Relaxed crystal structures

Ba2PdUO6 (Fm-3m), relaxed in r2SCAN+U:
{"group": "Fm-3m", "cell": {"a": 8.528}, "sites": [["Ba", "8c", 0.25, 0.25, 0.25], ["Pd", "4a", 0, 0, 0], ["U", "4b", 0.5, 0.5, 0.5], ["O", "24e", 0.2567, 0, 0]]}

Mn2UO6 (C2/m), relaxed in r2SCAN+U:
{"group": "C2/m", "cell": {"a": 5.326, "b": 8.422, "c": 4.681, "beta": 92.23}, "sites": [["U", "2a", 0, 0, 0], ["Mn", "4h", 0, 0.3333, 0.5], ["O", "4i", 0.3532, 0, 0.2748], ["O", "8j", 0.8552, 0.1699, 0.2567]]}

NiMnUO6 (P312), relaxed in r2SCAN+U:
{"group": "P312", "cell": {"a": 4.977, "c": 4.614}, "sites": [["U", "1a", 0, 0, 0], ["Ni", "1d", "1/3", "2/3", 0.5], ["Mn", "1f", "2/3", "1/3", 0.5], ["O", "6l", 0.3511, 0.0188, 0.2658]]}

NiMnUO6 (P312), relaxed in r2SCAN+U:
{"group": "P312", "cell": {"a": 5.072, "c": 4.399}, "sites": [["Mn", "1a", 0, 0, 0], ["Ni", "1d", "1/3", "2/3", 0.5], ["U", "1f", "2/3", "1/3", 0.5], ["O", "6l", 0.3145, 0.9974, 0.2443]]}

MnUTiO6 (P312), relaxed in r2SCAN+U:
{"group": "P312", "cell": {"a": 5.138, "c": 4.677}, "sites": [["U", "1a", 0, 0, 0], ["Mn", "1d", "1/3", "2/3", 0.5], ["Ti", "1f", "2/3", "1/3", 0.5], ["O", "6l", 0.3441, 0.0217, 0.2629]]}

MnUSnO6 (P312), relaxed in r2SCAN+U:
{"group": "P312", "cell": {"a": 5.266, "c": 4.696}, "sites": [["U", "1a", 0, 0, 0], ["Mn", "1d", "1/3", "2/3", 0.5], ["Sn", "1f", "2/3", "1/3", 0.5], ["O", "6l", 0.3339, 0.0104, 0.2574]]}

CoUTiO6 (P312), relaxed in r2SCAN+U:
{"group": "P312", "cell": {"a": 5.076, "c": 4.67}, "sites": [["U", "1a", 0, 0, 0], ["Co", "1d", "1/3", "2/3", 0.5], ["Ti", "1f", "2/3", "1/3", 0.5], ["O", "6l", 0.3426, 0.0165, 0.2636]]}

Sr2MnUO6 (R-3), relaxed in r2SCAN+U:
{"group": "R-3", "cell": {"a": 5.91, "c": 14.158}, "sites": [["Sr", "6c", 0, 0, 0.2482], ["Mn", "3a", 0, 0, 0], ["U", "3b", 0, 0, 0.5], ["O", "18f", 0.0944, 0.3407, 0.0843]]}
